Relaxed structures from a DFT study of WCl3 (R-3)

They can include metastable forms and reference structures, such as a clean host or a free molecule. Learned potentials proposed many of the starting structures, and made any amorphous part.

A crystal (WCl3), relaxed in rev-vdW-DF2:
{"group": "R-3", "cell": {"a": 15.0, "c": 8.416}, "sites": [["Cl", "18f", 0.017, 0.8794, 0.6789], ["Cl", "18f", 0.0299, 0.774, 0.3054], ["Cl", "18f", 0.076, 0.5084, 0.6714], ["W", "18f", 0.0147, 0.896, 0.1379]]}
